Relaxed structures: GaAs0.5625Sb0.4375/In0.5625Al0.4375As on InP(001)

Each layer is strained to the substrate's lattice, and an alloy is one quasirandom cell.

A superlattice of the two layers (Al11As39Ga24In13Sb9), relaxed in r2SCAN:
96
Lattice="8.3226 0 0 0 8.3226 0 0 0 35.1785" pbc="T T T"
Ga 0.061 0.012 0.672
Ga 4.177 4.176 0.827
Ga 8.308 4.154 0.778
Ga 4.092 8.302 0.753
As 2.051 0.014 2.131
As 2.062 4.149 2.148
As 6.264 4.157 2.228
Sb 6.266 8.31 2.219
Ga 2.011 6.24 3.491
Ga 2.07 2.086 3.552
Ga 6.25 2.16 3.698
Ga 6.347 6.141 3.674
As 0.053 2.096 5.011
As 4.106 2.098 5.011
As 0.078 6.225 5.025
Sb 4.117 6.232 5.065
Ga 0.092 0.008 6.39
Ga 0.109 4.154 6.408
Ga 4.06 0.124 6.497
Ga 4.044 4.045 6.516
As 2.042 0.038 7.919
Sb 6.271 0.042 7.933
As 2.039 4.124 7.925
Sb 6.273 4.125 7.936
Ga 2.07 6.23 9.254
Ga 1.983 2.095 9.362
Ga 6.241 6.248 9.452
Ga 6.369 2.08 9.565
As 0.076 2.095 10.941
Sb 4.117 2.094 10.925
Sb 0.056 6.24 10.937
Sb 4.097 6.227 10.93
Ga 0.117 0.116 12.397
Ga 0.038 4.059 12.445
Ga 4.027 0.006 12.473
Ga 4.136 4.152 12.542
As 6.277 4.112 13.85
As 2.056 0.042 13.932
Sb 6.25 0.038 13.862
As 2.053 4.131 13.908
Ga 6.345 6.138 15.248
Ga 1.993 6.235 15.245
Ga 2.091 2.103 15.366
Ga 6.221 2.174 15.399
As 0.002 2.085 16.715
Sb 4.176 6.15 16.723
As 8.32 6.232 16.678
As 4.15 2.185 16.807
In 0 4.167 18.281
In 8.294 8.31 18.294
In 4.19 0.062 18.362
Al 4.163 4.092 18.359
As 6.166 4.141 19.815
As 2.161 4.233 19.767
As 2.062 8.24 19.886
As 6.261 0.014 19.976
Al 2.093 6.194 21.245
Al 6.228 6.19 21.237
In 2.073 2.118 21.321
Al 6.245 2.129 21.278
As 4.165 6.138 22.617
As 8.317 6.124 22.6
As 4.282 2.175 22.75
As 8.198 2.182 22.763
Al 4.194 4.197 24.146
Al 8.288 4.201 24.156
In 4.199 8.279 24.153
In 8.278 8.27 24.165
As 2.084 4.171 25.46
As 6.237 4.282 25.577
As 2.09 0.003 25.673
As 6.224 8.217 25.792
In 6.222 2.145 27.152
In 2.104 2.151 27.156
In 2.103 6.183 27.159
Al 6.224 6.188 27.153
As 8.21 6.214 28.577
As 8.322 2.095 28.699
As 4.279 6.118 28.662
As 4.166 2.196 28.787
Al 4.205 4.2 30.211
In 8.271 4.196 30.232
In 4.197 8.279 30.183
In 8.28 8.276 30.197
As 2.184 4.296 31.609
As 2.083 8.201 31.721
As 6.129 4.169 31.778
As 6.231 8.317 31.848
In 2.118 2.126 33.084
Al 2.097 6.204 33.146
Al 6.212 2.096 33.162
Al 6.221 6.228 33.181
As 8.253 2.116 34.541
As 0.011 6.207 34.515
As 4.238 2.094 34.634
As 4.146 6.223 34.562
